Relaxed surfaces of Cu4CdSi2S7 (Cc)

Miller indices refer to the conventional cell with roughly a = 16.5 Å, b = 6.4 Å, c = 9.8 Å, beta = 92.3°. A slab's termination, or an adsorbate's site, needn't be the most stable one. Unless it was free, the lattice is the bulk crystal's, which may come from another functional.

A (11-1) slab (4 Cd, 16 Cu, 28 S and 8 Si atoms), relaxed in r2SCAN with the first 20 atoms held:
56
Lattice="8.8668 0 0 -2.6532 11.3347 0 0 0 24.6358" pbc="T T F"
Si 4.675 4.559 10.806
Cd -0.591 5.186 10.784
S 6.499 3.449 11.027
S 3.077 2.964 11.083
Cu 4.106 0.871 11.464
Cd 0.368 0.008 11.593
S 0.053 10.416 11.735
S 4.805 9.605 11.836
Cu 6.052 7.636 12.049
S 4.451 6.024 12.32
Cu 2.392 7.054 12.316
S 0.891 5.398 12.81
Cu 1.847 3.298 13.049
Cu 6.853 2.667 13.205
S 5.266 1.037 13.445
S 0.16 1.807 13.37
Cu 3.644 10.358 13.699
Cu 0.162 9.443 13.838
S -1.418 7.809 13.922
S 2.252 8.573 14.031
S 3.001 2.166 7.471
Cu 4.185 3.869 7.879
S -0.091 9.803 8.1
S 4.823 9.345 8.211
Cu 3.762 0.296 8.421
Cu -2.174 10.53 8.519
S 0.906 4.685 8.778
S 4.662 5.636 8.948
Cu 5.793 7.578 9.083
Si 1.879 2.838 9.151
Cu 2.479 6.167 9.272
S 0.348 1.306 9.352
S 5.502 0.312 9.759
Cu 7.148 1.759 9.798
Si 0.156 9.093 10.046
Si 3.733 9.731 9.968
S -1.281 7.523 10.331
S 2.152 8.145 10.251
Cu 4.615 5.227 14.435
Si -0.444 5.94 14.383
S 6.814 4.542 14.604
S 3.237 3.431 14.809
Si 3.99 1.477 15.108
Si 0.516 0.817 15.249
S -0.195 11.214 15.279
Cd 5.616 8.211 15.537
S 5.184 10.653 15.499
Cu 1.447 3.937 16.025
Si 2.316 7.679 15.99
S 0.699 6.062 16.204
Cd 6.913 2.715 16.308
S 4.092 6.488 16.267
Cu 3.185 10.688 16.629
S 0.389 2.163 16.89
S 4.966 1.414 17
S 2.003 9.033 17.486

A (010) slab (8 Cd, 32 Cu, 56 S and 16 Si atoms), relaxed in r2SCAN:
112
Lattice="9.7061 0 0 0.5918 16.5174 0 0 0 28.3227" pbc="T T F"
S 6.229 4.244 6.962
S 8.892 6.579 6.966
S 2.303 8.966 7.216
S 4.994 11.382 7.317
Cd 3.577 6.853 7.43
Cu 0.838 5.517 7.745
Si 7.232 5.726 7.989
Cu 6.25 9.664 7.968
S 5.876 7.461 8.091
Cu 9.906 8.2 8.326
Si 3.796 10.048 8.257
S 8.492 10.032 8.439
S 2.681 4.758 8.511
Cu 4.868 3.738 8.583
S 7.627 5.073 10.069
Cu 5.139 8.365 10.056
S 1.763 0.88 10.301
Si 2.418 5.716 10.438
S 1.114 7.392 10.371
S 3.624 10.05 10.36
Si 8.071 10.537 10.418
S 6.699 12.288 10.439
S 9.369 14.657 10.435
S 4.749 2.675 10.484
Cu 9.176 3.673 10.867
Cd 3.758 15.502 10.927
Cu 6.222 1.159 11.132
Cu 0.816 12.92 11.136
S 4.285 6.375 11.228
Cu 5.708 4.596 11.264
S 6.216 15.563 11.277
Cd 8.502 7.042 11.364
S 6.95 8.987 11.45
Cu 1.775 9.287 11.433
Si 7.678 13.949 11.439
Si 2.893 2.262 11.457
S 9.852 10.871 11.54
Cu 4.721 11.719 11.48
S 1.54 4.073 11.608
Cu 0.601 16.436 11.563
S 8.294 1.741 11.654
S 2.998 13.257 11.664
Cu 5.453 16.474 13.275
S 3.376 1.707 13.448
S 6.356 4.047 13.543
S 7.897 13.354 13.5
Si 7.81 2.292 13.649
Cd 3.716 7.068 13.615
S 5.031 10.983 13.631
Cu 9.466 11.699 13.648
S 1.41 15.675 13.625
S 2.117 8.998 13.716
Cu 6.659 9.367 13.697
Si 2.705 13.98 13.664
Cu 0.769 4.586 13.763
S 9.1 6.381 13.791
S 4.543 14.64 14.532
S 6.675 0.74 14.606
Cu 1.51 1.108 14.626
Cu 5.918 12.845 14.56
S 9.588 2.724 14.691
Cu 4.317 3.44 14.674
Si 7.262 5.721 14.658
S 5.967 7.416 14.697
Si 3.252 10.551 14.674
Cd 8.865 15.327 14.708
S 2.748 5.096 14.822
S 1.799 12.306 14.78
S 8.525 9.965 14.875
Cu 0.304 8.216 15.047
S 7.555 4.998 16.659
S 3.737 10 16.669
S 6.689 12.331 16.714
S 4.703 2.612 16.783
Cu 9.279 3.46 16.843
Cu 5.158 8.177 16.76
S 1.801 0.728 16.873
Cu 6.332 1.028 16.89
Si 2.529 5.69 16.884
Si 8.042 10.521 16.866
S 1.067 7.304 17.045
Cd 3.944 15.301 16.959
Cu 1.151 12.855 17.059
S 9.434 14.633 17.094
Cu 5.373 4.661 17.187
Cu 1.665 9.417 17.191
Cd 8.315 7.244 17.396
Cu 4.619 11.932 17.456
S 9.898 10.934 17.838
Si 2.922 2.278 17.905
S 1.55 4.029 17.884
S 4.22 6.399 17.888
Si 7.567 13.975 17.885
S 8.181 1.791 17.963
S 6.912 9.138 18.021
S 6.263 15.651 17.952
Cu 9.696 0.106 18.266
S 3.07 13.332 18.254
Cu 10.017 11.997 19.74
S 7.83 13.016 19.811
S 3.343 1.774 19.884
Cu 5.349 16.458 19.997
Si 8.353 1.789 20.066
S 1.319 15.72 20.232
Si 2.675 13.985 20.334
Cu 1.101 1.405 20.355
Cu 5.987 13.776 20.578
Cd 8.726 15.111 20.893
S 9.551 3.123 21.006
S 6.86 0.708 21.107
S 1.672 12.503 21.361
S 4.335 14.837 21.357

A (11-1) slab (4 Cd, 16 Cu, 28 S and 8 Si atoms), relaxed in r2SCAN with the first 22 atoms held:
56
Lattice="8.8668 0 0 -2.6532 11.3347 0 0 0 24.1417" pbc="T T F"
Si 4.675 4.559 10.312
Cd -0.591 5.186 10.29
S 6.499 3.449 10.533
S 3.077 2.964 10.589
Cu 4.106 0.871 10.97
Cd 0.368 0.008 11.099
S 0.053 10.416 11.241
S 4.805 9.605 11.342
Cu 6.052 7.636 11.555
S 4.451 6.024 11.826
Cu 2.392 7.054 11.822
S 0.891 5.398 12.316
Cu 1.847 3.298 12.555
Cu 6.853 2.667 12.71
S 0.16 1.807 12.876
S 5.266 1.037 12.951
Cu 3.644 10.358 13.205
Cu 0.162 9.443 13.344
S -1.418 7.809 13.428
S 2.252 8.573 13.537
Cu 4.654 5.112 13.901
Si -0.463 5.949 13.863
S 3.181 2.354 7.084
S -0.097 9.824 7.625
S 4.9 9.283 7.79
Cu 3.679 0.375 7.916
Cu -2.167 10.584 8.067
S 0.889 4.695 8.311
S 4.599 5.419 8.412
Si 1.925 2.859 8.592
Cu 5.614 7.36 8.647
Cu 2.503 6.142 8.781
S 0.357 1.334 8.904
S 5.477 0.291 9.248
Cu 7.132 1.731 9.308
Si 3.71 9.719 9.442
Si 0.127 9.063 9.54
S -1.335 7.512 9.802
S 2.136 8.122 9.75
S 6.827 4.527 14.129
S 3.208 3.454 14.342
Cd 5.22 8.203 14.376
Si 4.019 1.54 14.588
S -0.265 11.324 14.63
Si 0.371 0.867 14.767
S 5.166 10.642 15.123
Si 2.317 7.535 15.44
Cu 1.414 3.922 15.551
S 0.667 6.047 15.721
S 4.123 6.482 15.738
Cd 6.87 2.747 15.849
Cu 0.635 9.972 15.995
Cu 3.158 10.702 16.207
S 0.347 2.172 16.442
S 4.918 1.422 16.527
S 2.115 8.885 17.078

A (100) slab (4 Cd, 16 Cu, 28 S and 8 Si atoms), relaxed in r2SCAN with the first 24 atoms held:
56
Lattice="6.4271 0 0 0 9.7061 0 0 0 30.0814" pbc="T T F"
S 2.135 0.131 11.875
S 4.292 4.984 11.875
Si 1.094 1.915 12.317
Si 5.333 6.768 12.317
S 5.526 1.464 12.869
S 0.901 6.317 12.869
Cu 4.384 3.34 13.464
Cu 2.043 8.193 13.464
S 2.113 3.034 13.838
S 4.314 7.888 13.838
Cu 5.545 0.006 14.633
Cu 0.883 4.86 14.633
S 5.307 4.047 15.449
S 1.12 8.9 15.449
Cd 2.114 1.491 15.802
Cd 4.313 6.344 15.802
S 4.474 0.896 16.517
S 1.953 5.749 16.517
Si 5.37 2.735 17.128
Si 1.057 7.588 17.128
S 0.933 2.431 17.819
S 5.494 7.284 17.819
Cu 2.101 4.371 18.321
Cu 4.326 9.224 18.321
S 2.009 3.587 7.093
S 4.418 8.44 7.093
Cd 5.358 0.785 8.005
Cd 1.069 5.638 8.005
S 1.364 0.519 8.226
S 5.063 5.372 8.226
Si 2.109 2.407 8.79
Si 4.319 7.26 8.79
S 4.106 2.18 9.583
S 2.321 7.034 9.583
Cu 5.34 4.095 10.064
Cu 1.087 8.949 10.064
S 1.063 3.339 10.566
S 5.364 8.192 10.566
Cu 4.283 0.521 11.146
Cu 2.144 5.374 11.146
S 4.307 3.662 18.88
S 2.121 8.515 18.88
Cu 1.085 0.852 19.49
Cu 5.342 5.705 19.49
S 5.321 0.456 20.099
S 1.106 5.309 20.099
Si 4.371 2.248 20.678
Si 2.056 7.101 20.678
S 2.303 1.974 21.166
S 4.124 6.827 21.166
Cu 0.809 3.599 21.471
Cu 5.618 8.452 21.471
Cu 1.871 0.049 21.927
Cu 4.556 4.902 21.927
S 5.326 2.986 22.428
S 1.101 7.839 22.428

A (10-1) slab (6 Cd, 24 Cu, 42 S and 12 Si atoms), relaxed in r2SCAN with the first 32 atoms held:
84
Lattice="6.4271 0 0 0 18.8652 0 0 0 26.7442" pbc="T T F"
S 2.151 0.449 11.056
S 1.062 9.881 11.056
Cu 4.326 1.231 11.439
Cu 5.315 10.664 11.439
S 4.474 3.476 11.774
S 5.167 12.908 11.774
Cd 2.114 4.39 11.95
Cd 1.099 13.823 11.95
S 2.113 6.855 12.353
Cu 4.384 7.33 12.44
S 1.1 16.287 12.353
Cu 5.257 16.763 12.44
S 5.349 0.083 13.111
Cu 1.072 0.884 13.113
S 4.292 9.515 13.111
Cu 2.141 10.316 13.113
S 0.933 3.078 13.747
Si 5.37 3.83 13.68
S 2.281 12.51 13.747
Si 4.271 13.263 13.68
S 5.307 5.934 14.018
S 4.333 15.367 14.018
Cu 0.883 7.041 14.334
Cu 2.331 16.474 14.334
S 0.901 9.289 14.758
S 2.312 18.722 14.758
Si 4.307 0.558 14.887
Si 5.333 9.99 14.887
S 4.276 2.793 15.305
S 5.365 12.226 15.305
Cu 2.101 3.576 15.688
Cu 1.112 13.008 15.688
S 1.971 1.219 7.443
S 1.242 10.652 7.443
S 4.653 4.695 7.704
S 4.987 14.128 7.704
Cu 1.418 8.583 7.841
Cu 1.795 18.016 7.841
Cd 4.2 2.369 7.96
Cd 5.441 11.801 7.96
Cu 2.763 4.656 8.776
Cu 0.451 14.088 8.776
S 2.167 6.941 8.946
S 1.047 16.373 8.946
S 5.511 0.799 9.441
Si 1.109 1.498 9.388
S 4.13 10.232 9.441
Si 2.105 10.931 9.388
Cu 4.035 8.045 9.483
Cu 5.605 17.478 9.483
S 1.088 3.605 9.747
S 2.125 13.038 9.747
Cu 5.325 4.605 9.885
Cu 4.315 14.038 9.885
S 5.546 6.856 10.533
S 4.094 16.288 10.533
Si 1.076 7.628 10.664
Si 2.137 17.061 10.664
S 1.95 5.85 15.975
S 1.264 15.283 15.975
Cd 4.337 6.65 16.283
Cd 5.304 16.082 16.283
S 4.319 9.164 16.563
S 5.321 18.596 16.563
Cu 1.222 0.13 16.787
Cu 1.992 9.563 16.787
S 0.954 2.365 17.303
S 2.26 11.797 17.303
Cu 5.364 3.38 17.71
Cu 4.277 12.812 17.71
Si 1.09 6.253 17.93
Si 2.124 15.685 17.93
Cu 3.6 0.085 18.026
Cu 6.04 9.517 18.026
S 5.524 5.569 18.163
S 4.116 15.002 18.163
Si 2.528 3.259 18.335
Si 0.685 12.692 18.335
S 1.346 8.245 18.56
S 1.867 17.677 18.56
S 4.052 2.068 19.014
S 5.589 11.501 19.014
S 2.271 5.076 19.34
S 0.942 14.509 19.34
